Relaxed structures from a DFT study of interstitial H near the interface of SiO2 on the polar faces of 4H-SiC

They can include metastable forms and reference structures, such as a clean host or a free molecule. Learned potentials proposed many of the starting structures, and made any amorphous part.

A periodic cell (C91H9O63Si120, net moment 1 μB), relaxed in r2SCAN:
283
Lattice="11.0972 0 0 -0.4268 11.089 0 -0.8096 0.6209 25.9901" pbc="T T T"
C 4.068 4.607 0.51
C 3.19 7.601 0.626
C 7.975 1.024 0.722
C 4.935 1.618 0.655
C 0.991 5.276 0.725
C 6.171 6.834 0.705
C 10.871 0.086 0.784
C 1.9 2.357 0.763
C 10.031 3.02 0.774
C 7.046 3.866 0.775
C 9.206 6.029 0.807
C 0.207 8.264 0.815
C 5.328 9.796 0.754
C 2.332 10.534 0.762
C 8.32 9.015 0.946
Si 3.634 2.877 1.245
Si 2.769 5.831 1.175
Si 7.053 10.309 1.242
Si 6.608 2.153 1.344
Si 5.75 5.103 1.295
Si 7.876 7.279 1.341
Si 4.901 8.067 1.324
Si 1.917 8.792 1.348
Si 1.477 0.638 1.385
Si 0.619 3.554 1.38
Si 8.754 4.286 1.386
Si -0.209 6.56 1.432
Si 10.034 9.481 1.425
Si 4.052 11.017 1.353
Si 9.647 1.338 1.494
C 2.767 5.824 3.127
C 6.608 2.131 3.232
C 3.633 2.879 3.168
C 5.743 5.089 3.195
C 7.895 7.287 3.24
C 4.898 8.055 3.21
C 1.926 8.784 3.237
C 7.049 10.296 3.191
C 4.053 11.014 3.235
C 1.488 0.649 3.265
C 9.617 1.367 3.329
C 0.633 3.588 3.26
C 8.751 4.33 3.26
C -0.204 6.549 3.287
C 10.037 9.504 3.299
Si 5.324 3.367 3.842
Si 2.354 4.107 3.822
Si 4.466 6.323 3.82
Si 6.613 8.551 3.829
Si 6.186 0.41 3.859
Si 3.203 1.159 3.856
Si 0.226 1.875 3.92
Si 8.313 2.61 3.889
Si 10.46 4.823 3.89
Si 7.454 5.568 3.856
Si 1.513 7.053 3.853
Si 9.601 7.781 3.893
Si 3.627 9.287 3.864
Si 0.649 10.009 3.898
Si 8.743 10.731 3.901
C 5.327 3.365 5.744
C 2.356 4.11 5.734
C 7.456 5.577 5.748
C 4.469 6.328 5.726
C 1.507 7.058 5.749
C 6.606 8.549 5.733
C 6.184 0.402 5.753
C 3.2 1.157 5.76
C 0.215 1.881 5.795
C 8.31 2.615 5.77
C 10.456 4.833 5.77
C 9.6 7.789 5.775
C 3.624 9.288 5.76
C 0.643 10.015 5.787
C 8.738 10.74 5.782
Si 1.498 0.655 6.407
Si 9.592 1.38 6.388
Si 6.599 2.123 6.378
Si 3.627 2.878 6.386
Si 0.653 3.613 6.382
Si 8.741 4.345 6.374
Si 5.743 5.096 6.361
Si 2.777 5.829 6.382
Si -0.202 6.562 6.374
Si 7.879 7.311 6.363
Si 4.901 8.052 6.37
Si 1.925 8.782 6.394
Si 10.026 9.516 6.401
Si 7.029 10.262 6.394
Si 4.052 11.011 6.391
C 5.738 5.102 8.246
C 7.874 7.322 8.24
C 1.492 0.662 8.296
C 9.589 1.382 8.26
C 6.593 2.118 8.261
C 3.626 2.876 8.286
C 0.656 3.619 8.261
C 8.743 4.348 8.252
C 2.772 5.832 8.281
C -0.2 6.571 8.25
C 4.899 8.054 8.266
C 1.921 8.786 8.284
C 10.024 9.525 8.285
C 7.026 10.27 8.287
C 4.047 11.011 8.288
Si 7.004 3.849 8.841
Si 9.174 6.105 8.832
Si 7.885 0.909 8.917
Si 4.894 1.643 8.941
Si 1.922 2.393 8.927
Si 10.05 3.098 8.854
Si 4.045 4.6 8.92
Si 1.065 5.338 8.914
Si 6.176 6.822 8.892
Si 3.201 7.556 8.919
Si 0.21 8.291 8.905
Si 8.308 9.036 8.905
Si 5.32 9.775 8.923
Si 2.344 10.514 8.918
Si -0.652 11.257 8.91
C 10.059 3.091 10.715
C 6.993 3.844 10.693
C 9.17 6.115 10.681
C 7.886 0.918 10.827
C 1.917 2.405 10.833
C 4.047 4.605 10.829
C 1.06 5.339 10.824
C 6.175 6.825 10.79
C 3.202 7.563 10.826
C 0.202 8.29 10.796
C 8.304 9.04 10.801
C 5.318 9.779 10.827
C 2.336 10.519 10.806
C -0.66 11.269 10.802
C 4.889 1.646 10.87
Si 8.74 4.35 11.11
Si 1.481 0.671 11.411
Si 5.779 5.089 11.397
Si -0.25 6.557 11.405
Si 7.89 7.295 11.397
Si 1.905 8.795 11.423
Si 10.021 9.538 11.401
Si 7.028 10.275 11.443
Si 9.594 1.422 11.454
Si 6.614 2.16 11.455
Si 3.61 2.897 11.505
Si 0.612 3.619 11.459
Si 2.772 5.84 11.46
Si 4.91 8.057 11.469
Si 4.03 10.994 11.481
C 8.744 4.338 12.835
C 1.482 0.676 13.267
C 5.821 5.081 13.278
C -0.28 6.534 13.31
C 7.906 7.271 13.297
C 1.883 8.796 13.298
C 10.02 9.556 13.271
C 7.027 10.279 13.331
C 9.589 1.452 13.43
C 6.625 2.177 13.39
C 0.571 3.627 13.411
C 2.788 5.858 13.367
C 4.923 8.056 13.412
C 4.025 10.98 13.403
C 3.589 2.92 13.47
Si 7.642 5.437 13.81
Si 8.361 2.878 13.89
Si 10.201 4.792 13.861
Si 4.558 6.3 13.929
Si 1.426 7.073 13.904
Si 9.6 7.816 13.862
Si 0.621 10.044 13.888
Si 8.735 10.78 13.932
Si 6.175 0.427 13.964
Si 3.168 1.146 13.966
Si 0.229 1.876 13.986
Si 5.353 3.414 13.971
Si 2.251 4.195 14.048
Si 6.665 8.528 13.972
Si 3.56 9.218 14.036
C 8.726 4.405 15.159
H 1.264 7.15 15.351
O 9.538 7.957 15.495
O 0.664 10.216 15.535
O 6.067 0.427 15.58
O 2.956 1.024 15.597
O 0.429 1.672 15.647
O 5.517 3.635 15.603
O 4.788 6.173 15.561
O 6.988 8.577 15.608
O 8.738 10.533 15.566
O 1.991 4.484 15.666
O 3.322 8.953 15.655
Si 8.487 9.024 16.137
Si 1.522 0.553 16.213
H 8.707 4.448 16.245
Si 5.183 4.924 16.527
Si 6.208 0.787 17.133
H 10.405 1.797 17.054
Si 2.394 5.143 17.1
O 2.441 6.758 17.099
Si 3.06 8.261 17.113
O 7.447 1.811 17.294
O 3.875 4.576 17.414
O 4.872 1.546 17.673
O 6.269 5.307 17.657
O 8.743 8.998 17.707
O 1.617 0.435 17.814
O 4.516 8.211 17.8
O 10.022 1.587 17.918
O 6.028 10.458 17.896
O 2.048 9.115 18.051
O 1.488 4.602 18.327
Si 8.608 2.193 18.353
O 8.71 3.815 18.503
Si 5.549 9.101 18.65
O 8.933 6.523 18.696
Si 8.371 8.027 18.939
Si 1.436 10.342 18.916
O 6.759 8.106 19.046
Si 4.541 2.263 19.091
O 2.975 2.621 19.265
Si 5.873 5.077 19.254
O 5.465 3.526 19.419
Si 8.692 5.113 19.474
Si 1.867 3.722 19.65
O 0.032 10.041 19.648
O 8.176 1.48 19.741
H 4.828 5.981 19.722
O 4.821 9.561 20.008
O 7.22 5.263 20.135
O 2.467 10.711 20.124
O 4.982 1.169 20.182
O 0.511 3.02 20.194
O 9.019 8.631 20.276
O 9.799 4.909 20.628
Si 4.012 10.81 20.614
Si 10.068 9.728 20.824
O 2.426 4.668 20.874
Si 8.65 1.219 21.254
Si -0.531 3.64 21.286
O 9.243 11.037 21.322
O 9.494 2.526 21.722
O 1.055 6.725 21.747
O 7.294 1.015 22.148
O -0.264 9.04 22.081
Si 1.648 5.271 22.172
O 4.388 10.804 22.18
H 7.743 9.25 22.402
O 0.398 4.25 22.489
Si 0.19 7.651 22.757
Si 5.565 11.571 22.998
O 9.975 6.789 23.209
O 2.525 5.521 23.509
Si 7.391 9.5 23.793
O 5.247 1.538 23.932
O 1.142 7.922 24.045
O 6.161 10.51 24.044
O 8.891 4.411 24.079
O 4.054 3.665 24.203
O 9.751 1.948 24.31
O 5.065 5.944 24.329
O 6.699 8.103 24.289
O 3.949 8.157 24.268
O 2.403 10.096 24.338
O 2.607 1.548 24.372
O -0.018 11.161 24.362
Si 9.629 5.836 24.468
O 8.672 10.279 24.478
Si 3.659 5.146 24.612
Si 4.05 2.183 24.774
Si 5.318 7.467 24.838
Si 2.454 8.54 24.767
Si 1.491 11.28 24.911
Si 9.612 11.554 24.924
Si 8.822 3.079 25.034
O 7.454 2.126 25.318
O -0.052 5.638 25.279
O 8.577 6.696 25.353
H 4.496 10.422 25.649
H 1.013 2.986 25.658
H 6.267 4.476 25.67
H -0.643 8.855 25.711

A periodic cell (C91H9O63Si120, charge -1), relaxed in r2SCAN:
283
Lattice="11.0972 0 0 -0.4268 11.089 0 -0.8096 0.6209 25.9901" pbc="T T T"
C 4.074 4.656 0.515
C 4.943 1.643 0.639
C 1.916 2.368 0.721
C 6.163 6.881 0.703
C 3.193 7.656 0.652
C 8.274 9.046 0.709
C 10.85 0.14 0.764
C 7.953 1.036 0.758
C 9.973 3.053 0.751
C 7.031 3.9 0.782
C 1.065 5.405 0.776
C 9.168 6.063 0.766
C 0.178 8.33 0.785
C 5.309 9.832 0.793
C 2.319 10.573 0.751
Si 0.621 3.665 1.077
Si 3.624 2.913 1.222
Si 2.783 5.883 1.203
Si 5.744 5.143 1.296
Si 4.886 8.107 1.341
Si 1.895 8.835 1.339
Si 7.032 10.336 1.287
Si 1.464 0.685 1.375
Si 6.598 2.185 1.353
Si 8.748 4.322 1.374
Si -0.21 6.593 1.354
Si 7.862 7.331 1.352
Si 9.987 9.527 1.37
Si 4.034 11.058 1.355
Si 9.633 1.392 1.49
C 2.774 5.867 3.148
C 6.594 2.165 3.241
C 3.624 2.911 3.153
C 0.618 3.608 3.191
C 5.735 5.128 3.199
C -0.226 6.588 3.243
C 7.879 7.334 3.235
C 4.887 8.087 3.226
C 1.906 8.821 3.23
C 7.036 10.323 3.203
C 4.036 11.049 3.239
C 1.472 0.68 3.256
C 9.603 1.401 3.327
C 8.739 4.367 3.251
C 10.002 9.537 3.255
Si 3.184 1.195 3.844
Si 5.308 3.402 3.835
Si 2.313 4.131 3.776
Si 10.473 4.839 3.836
Si 7.45 5.603 3.845
Si 4.456 6.355 3.832
Si 1.493 7.08 3.827
Si 6.598 8.583 3.838
Si 6.172 0.442 3.858
Si 0.219 1.935 3.885
Si 8.305 2.647 3.879
Si 9.594 7.811 3.869
Si 3.608 9.319 3.859
Si 0.621 10.043 3.871
Si 8.733 10.768 3.892
C 5.316 3.393 5.743
C 2.345 4.134 5.718
C 10.45 4.861 5.746
C 7.449 5.606 5.744
C 4.463 6.355 5.738
C 1.493 7.084 5.736
C 6.595 8.576 5.741
C 6.173 0.427 5.756
C 3.188 1.183 5.755
C 0.204 1.905 5.783
C 8.301 2.642 5.767
C 9.59 7.817 5.762
C 3.611 9.314 5.76
C 0.625 10.04 5.772
C 8.728 10.765 5.778
Si 1.482 0.682 6.391
Si 9.588 1.407 6.375
Si 6.591 2.15 6.37
Si 3.612 2.907 6.372
Si 0.643 3.638 6.358
Si 8.74 4.373 6.357
Si 5.737 5.121 6.357
Si 2.764 5.85 6.365
Si -0.213 6.583 6.354
Si 7.873 7.336 6.356
Si 4.89 8.078 6.37
Si 1.909 8.806 6.379
Si 10.015 9.54 6.39
Si 7.021 10.289 6.391
Si 4.038 11.037 6.384
C 8.738 4.367 8.246
C 5.734 5.121 8.247
C -0.208 6.59 8.243
C 7.869 7.341 8.239
C 1.484 0.68 8.29
C 9.582 1.401 8.257
C 6.587 2.137 8.261
C 3.618 2.896 8.283
C 0.649 3.638 8.252
C 2.764 5.851 8.276
C 4.892 8.075 8.27
C 1.911 8.806 8.278
C 10.016 9.544 8.282
C 7.02 10.29 8.289
C 4.039 11.031 8.288
Si 10.046 3.116 8.846
Si 7.001 3.868 8.835
Si 9.169 6.122 8.824
Si 7.881 0.928 8.913
Si 4.887 1.663 8.934
Si 1.913 2.411 8.918
Si 4.038 4.618 8.912
Si 1.057 5.354 8.903
Si 6.17 6.841 8.887
Si 3.192 7.574 8.912
Si 0.203 8.309 8.897
Si 8.302 9.055 8.902
Si 5.314 9.795 8.921
Si 2.335 10.532 8.912
Si -0.659 11.276 8.904
C 10.057 3.102 10.714
C 6.991 3.856 10.692
C 9.168 6.126 10.679
C 7.884 0.93 10.83
C 1.913 2.416 10.833
C 4.043 4.616 10.827
C 1.057 5.35 10.822
C 6.172 6.837 10.79
C 3.198 7.575 10.825
C 0.199 8.302 10.794
C 8.301 9.053 10.802
C 5.315 9.792 10.832
C 2.332 10.531 10.807
C -0.662 11.281 10.803
C 4.885 1.658 10.871
Si 8.739 4.361 11.107
Si 1.478 0.682 11.414
Si 5.777 5.099 11.392
Si -0.252 6.568 11.399
Si 7.888 7.306 11.392
Si 1.902 8.806 11.423
Si 10.019 9.55 11.401
Si 7.026 10.287 11.446
Si 9.593 1.433 11.456
Si 6.611 2.171 11.453
Si 3.606 2.907 11.501
Si 0.609 3.628 11.458
Si 2.769 5.85 11.457
Si 4.907 8.067 11.467
Si 4.026 11.006 11.482
C 8.745 4.343 12.834
C 1.482 0.681 13.276
C 5.821 5.084 13.277
C -0.279 6.538 13.306
C 7.906 7.276 13.293
C 1.884 8.801 13.302
C 10.022 9.563 13.275
C 7.027 10.284 13.34
C 9.59 1.456 13.444
C 6.625 2.18 13.392
C 0.571 3.63 13.42
C 2.789 5.863 13.368
C 4.925 8.059 13.416
C 4.024 10.985 13.41
C 3.588 2.924 13.473
Si 7.641 5.443 13.808
Si 8.361 2.883 13.892
Si 10.201 4.798 13.861
Si 4.56 6.302 13.931
Si 1.426 7.077 13.905
Si 9.602 7.819 13.856
Si 0.623 10.049 13.896
Si 8.735 10.78 13.944
Si 6.174 0.432 13.973
Si 3.167 1.15 13.977
Si 0.232 1.877 14.005
Si 5.353 3.416 13.969
Si 6.668 8.53 13.975
Si 3.562 9.22 14.042
Si 2.253 4.199 14.05
C 8.724 4.412 15.16
H 1.265 7.15 15.352
O 9.547 7.947 15.49
O 0.674 10.21 15.545
O 6.06 0.434 15.591
O 2.96 1.024 15.612
O 5.518 3.624 15.604
O 4.8 6.165 15.564
O 6.996 8.564 15.611
O 8.741 10.518 15.579
O 0.437 1.659 15.67
O 2.002 4.481 15.67
O 3.336 8.947 15.664
Si 8.495 9.006 16.147
Si 1.534 0.539 16.243
H 8.704 4.452 16.247
Si 5.195 4.914 16.529
H 10.397 1.746 17.084
Si 2.409 5.132 17.107
O 2.456 6.748 17.1
Si 3.092 8.244 17.122
Si 6.223 0.74 17.154
O 7.442 1.784 17.326
O 3.89 4.567 17.418
O 6.287 5.28 17.659
O 8.771 8.941 17.715
O 4.881 1.434 17.759
O 4.555 8.174 17.795
O 1.215 11.482 17.846
O 10.012 1.504 17.938
O 6.095 10.396 17.866
O 2.102 9.096 18.081
O 1.51 4.585 18.333
Si 8.61 2.128 18.393
O 8.736 3.749 18.539
Si 5.595 9.06 18.645
O 8.961 6.454 18.706
Si 8.408 7.964 18.95
Si 1.484 10.307 18.966
O 6.794 8.055 19.051
Si 4.56 2.205 19.156
O 3.001 2.607 19.286
Si 5.893 5.028 19.254
O 5.505 3.47 19.402
Si 8.714 5.053 19.503
Si 1.887 3.708 19.663
H 4.839 5.918 19.728
O 0.091 9.971 19.703
O 8.171 1.402 19.77
O 4.87 9.553 19.987
O 7.234 5.219 20.141
O 0.526 2.99 20.17
O 2.523 10.663 20.177
O 4.976 1.16 20.307
O 9.069 8.543 20.289
O 9.795 4.842 20.678
Si 4.073 10.758 20.69
O 2.423 4.659 20.886
Si -0.989 9.638 20.868
Si 8.68 1.123 21.278
Si -0.501 3.567 21.302
O 9.255 10.937 21.319
O 9.544 2.427 21.706
O 1 6.661 21.802
O -0.259 8.967 22.145
O 7.355 0.908 22.196
Si 1.637 5.224 22.208
O 4.535 10.655 22.237
O 0.435 4.147 22.5
Si 0.151 7.566 22.85
H 7.57 6.33 22.953
Si 5.623 11.547 23.072
O 9.962 6.719 23.301
O 2.543 5.513 23.509
O 5.213 1.629 23.761
Si 8.633 6.007 23.895
O 8.555 4.368 24.007
O 1.117 7.849 24.123
O 4.108 3.723 24.243
O 2.654 1.562 24.346
O 9.712 2.057 24.311
O 5.079 6.018 24.315
O 3.905 8.187 24.277
O 6.613 8.34 24.26
O 2.319 10.089 24.315
O 8.693 10.411 24.337
O 6.148 10.734 24.349
O -0.013 11.299 24.326
Si 3.677 5.199 24.628
Si 4.088 2.219 24.744
Si 5.301 7.545 24.829
Si 2.412 8.549 24.797
Si 7.295 9.727 24.855
Si 1.489 11.327 24.9
Si 9.618 11.669 24.893
Si 8.713 3.13 25.034
O 7.393 2.113 25.343
O 8.318 6.717 25.316
H 1.1 2.925 25.616
O -0.01 5.232 25.552
H 6.24 4.5 25.678
H -0.642 8.92 25.679
H 4.467 10.456 25.69

A periodic cell (C91H9O63Si120, charge -1), relaxed in r2SCAN:
283
Lattice="11.0972 0 0 -0.4268 11.089 0 -0.8096 0.6209 25.9901" pbc="T T T"
C 4.053 4.612 0.516
C 3.164 7.61 0.638
C 8.328 9.026 0.57
C 7.998 1.048 0.7
C 4.943 1.629 0.666
C 0.968 5.309 0.729
C 6.145 6.848 0.68
C 10.899 0.165 0.805
C 1.905 2.39 0.782
C 10.015 3.094 0.828
C 7.042 3.892 0.776
C 9.181 6.082 0.808
C 0.199 8.302 0.789
C 5.322 9.805 0.753
C 2.34 10.553 0.774
Si 3.642 2.898 1.248
Si 2.759 5.843 1.166
Si 7.073 10.304 1.179
Si 6.619 2.175 1.327
Si 5.74 5.146 1.265
Si 7.837 7.337 1.273
Si 4.897 8.058 1.294
Si 1.91 8.811 1.344
Si 9.998 9.52 1.328
Si 1.497 0.672 1.406
Si 0.617 3.592 1.394
Si 8.734 4.342 1.399
Si -0.227 6.6 1.421
Si 4.061 11.028 1.358
Si 9.651 1.39 1.499
C 2.755 5.838 3.129
C 7.054 10.308 3.143
C 6.612 2.15 3.224
C 3.633 2.895 3.177
C 5.734 5.106 3.191
C 7.883 7.333 3.195
C 4.882 8.075 3.203
C 1.911 8.804 3.235
C 10.009 9.528 3.232
C 4.051 11.031 3.24
C 1.492 0.672 3.281
C 9.611 1.398 3.335
C 0.631 3.614 3.274
C 8.738 4.369 3.272
C -0.217 6.578 3.281
Si 6.193 0.422 3.833
Si 5.325 3.388 3.833
Si 2.353 4.125 3.824
Si 7.438 5.611 3.833
Si 4.459 6.342 3.806
Si 1.502 7.071 3.843
Si 6.599 8.573 3.801
Si 3.206 1.177 3.861
Si 0.222 1.899 3.92
Si 8.306 2.641 3.884
Si 10.45 4.852 3.885
Si 9.58 7.812 3.86
Si 3.619 9.302 3.854
Si 0.625 10.026 3.869
Si 8.734 10.752 3.871
C 6.18 0.415 5.74
C 5.321 3.378 5.743
C 2.35 4.124 5.74
C 7.445 5.603 5.737
C 4.457 6.343 5.723
C 1.496 7.072 5.746
C 6.594 8.568 5.719
C 3.195 1.171 5.766
C 0.206 1.898 5.797
C 8.301 2.635 5.769
C 10.447 4.852 5.769
C 9.587 7.81 5.756
C 3.611 9.303 5.757
C 0.624 10.029 5.771
C 8.728 10.755 5.765
Si 5.734 5.113 6.35
Si 7.867 7.332 6.348
Si 1.487 0.667 6.397
Si 9.582 1.395 6.377
Si 6.591 2.136 6.369
Si 3.621 2.892 6.383
Si 0.644 3.63 6.378
Si 8.728 4.367 6.363
Si 2.767 5.845 6.375
Si -0.215 6.582 6.362
Si 4.89 8.067 6.357
Si 1.911 8.798 6.381
Si 10.012 9.532 6.386
Si 7.021 10.276 6.38
Si 4.046 11.023 6.381
C 8.729 4.359 8.248
C 5.727 5.112 8.242
C -0.215 6.584 8.245
C 7.862 7.334 8.233
C 1.48 0.67 8.292
C 9.576 1.391 8.255
C 6.582 2.126 8.259
C 3.615 2.886 8.288
C 0.643 3.629 8.261
C 2.759 5.843 8.28
C 4.888 8.064 8.262
C 1.907 8.798 8.278
C 10.01 9.536 8.278
C 7.015 10.28 8.281
C 4.038 11.02 8.285
Si 10.036 3.107 8.847
Si 6.991 3.858 8.835
Si 9.16 6.116 8.824
Si 7.873 0.917 8.911
Si 4.883 1.651 8.937
Si 1.909 2.402 8.922
Si 4.033 4.61 8.915
Si 1.051 5.349 8.907
Si 6.164 6.832 8.884
Si 3.189 7.567 8.912
Si 0.196 8.303 8.897
Si 8.295 9.046 8.898
Si 5.31 9.783 8.917
Si 2.332 10.523 8.912
Si -0.665 11.266 8.904
C 10.044 3.094 10.713
C 6.978 3.847 10.691
C 9.156 6.119 10.677
C 7.872 0.921 10.827
C 1.902 2.409 10.832
C 4.032 4.609 10.828
C 1.045 5.343 10.822
C 6.16 6.829 10.787
C 3.187 7.567 10.823
C 0.188 8.295 10.793
C 8.29 9.044 10.798
C 5.304 9.782 10.828
C 2.322 10.523 10.805
C -0.674 11.273 10.8
C 4.875 1.649 10.872
Si 8.725 4.354 11.107
Si 1.466 0.674 11.41
Si 5.765 5.092 11.394
Si -0.265 6.561 11.4
Si 7.875 7.298 11.391
Si 1.891 8.798 11.42
Si 10.006 9.542 11.399
Si 7.014 10.278 11.443
Si 9.58 1.423 11.454
Si 6.599 2.162 11.455
Si 3.594 2.9 11.503
Si 0.596 3.621 11.456
Si 2.757 5.843 11.457
Si 4.895 8.059 11.466
Si 4.015 10.996 11.482
C 8.727 4.336 12.833
C 1.465 0.674 13.269
C 5.804 5.078 13.279
C -0.296 6.532 13.306
C 7.89 7.269 13.291
C 1.867 8.794 13.297
C 10.005 9.555 13.272
C 7.01 10.276 13.335
C 9.572 1.448 13.437
C 6.609 2.173 13.393
C 0.552 3.622 13.411
C 2.771 5.856 13.366
C 4.907 8.051 13.413
C 4.008 10.976 13.408
C 3.571 2.918 13.471
Si 7.625 5.436 13.808
Si 8.345 2.876 13.891
Si 10.184 4.79 13.859
Si 4.54 6.295 13.932
Si 1.409 7.071 13.902
Si 9.584 7.813 13.858
Si 0.606 10.042 13.889
Si 8.717 10.772 13.942
Si 6.157 0.422 13.973
Si 3.15 1.143 13.97
Si 0.213 1.871 13.995
Si 5.336 3.41 13.972
Si 2.231 4.192 14.049
Si 6.649 8.523 13.969
Si 3.543 9.211 14.042
C 8.71 4.404 15.159
H 1.247 7.149 15.349
O 9.522 7.943 15.491
O 0.651 10.208 15.535
O 6.042 0.416 15.589
O 2.935 1.02 15.602
O 5.494 3.622 15.605
O 4.763 6.157 15.564
O 6.968 8.557 15.604
O 8.718 10.51 15.576
O 0.409 1.659 15.657
O 1.956 4.476 15.664
O 3.307 8.928 15.66
Si 8.465 8.999 16.146
Si 1.506 0.541 16.227
H 8.69 4.444 16.245
Si 5.15 4.905 16.533
H 10.352 1.749 17.093
Si 2.355 5.116 17.11
O 2.407 6.733 17.105
Si 3.039 8.233 17.121
Si 6.174 0.737 17.155
O 7.405 1.762 17.334
O 3.838 4.548 17.408
O 4.831 1.463 17.715
O 6.227 5.279 17.671
O 8.713 8.935 17.714
O 4.492 8.167 17.811
O 1.179 11.495 17.826
O 6.013 10.397 17.886
O 9.972 1.517 17.951
O 2.033 9.093 18.053
O 1.45 4.562 18.331
Si 8.564 2.137 18.4
O 8.667 3.761 18.507
O 8.892 6.452 18.706
Si 5.525 9.057 18.667
Si 1.412 10.307 18.936
Si 8.344 7.963 18.953
Si 4.492 2.203 19.124
O 6.732 8.059 19.059
O 2.926 2.577 19.261
Si 5.824 5.027 19.265
O 5.42 3.473 19.406
Si 8.643 5.048 19.495
O -0.005 9.993 19.627
Si 1.817 3.675 19.661
H 4.775 5.926 19.734
O 8.132 1.452 19.797
O 4.796 9.539 20.011
O 7.169 5.207 20.146
O 4.917 1.137 20.247
O 0.458 2.968 20.194
O 2.438 10.655 20.157
O 9.014 8.543 20.282
O 9.727 4.813 20.658
Si 3.984 10.76 20.673
Si 10.047 9.657 20.827
O 2.383 4.61 20.881
Si 8.615 1.122 21.305
Si -0.577 3.558 21.319
O 9.208 10.953 21.293
O 9.479 2.421 21.787
O 1.057 6.681 21.761
O -0.224 8.999 22.047
O 7.265 0.876 22.18
Si 1.612 5.213 22.191
O 4.383 10.712 22.231
O 0.361 4.191 22.491
Si 0.168 7.61 22.754
O 9.967 6.713 23.148
Si 5.58 11.428 23.082
O 2.467 5.43 23.535
H 7.498 7.979 23.499
O 8.131 8.72 23.54
O 5.295 1.473 23.97
O 8.759 4.515 24.108
O 1.039 7.894 24.087
O 4.05 3.628 24.202
O 3.792 7.954 24.226
O 6.103 10.374 24.171
O 5.055 5.862 24.343
O 2.365 10.041 24.348
O 8.572 10.986 24.334
O 2.669 1.507 24.365
O 10.033 2.318 24.448
O 0.016 11.268 24.364
Si 9.568 5.899 24.47
Si 3.651 5.121 24.612
Si 5.382 7.484 24.632
Si 7.537 9.762 24.632
Si 4.095 2.159 24.779
Si 2.394 8.477 24.768
Si 10.16 0.781 24.944
Si 1.523 11.271 24.92
Si 8.843 3.217 25.085
O 7.542 2.168 25.305
O -0.125 5.658 25.295
O 8.526 6.782 25.348
H 1.016 3.016 25.677
H 6.272 4.525 25.671
H -0.618 8.866 25.683
H 4.462 10.417 25.65
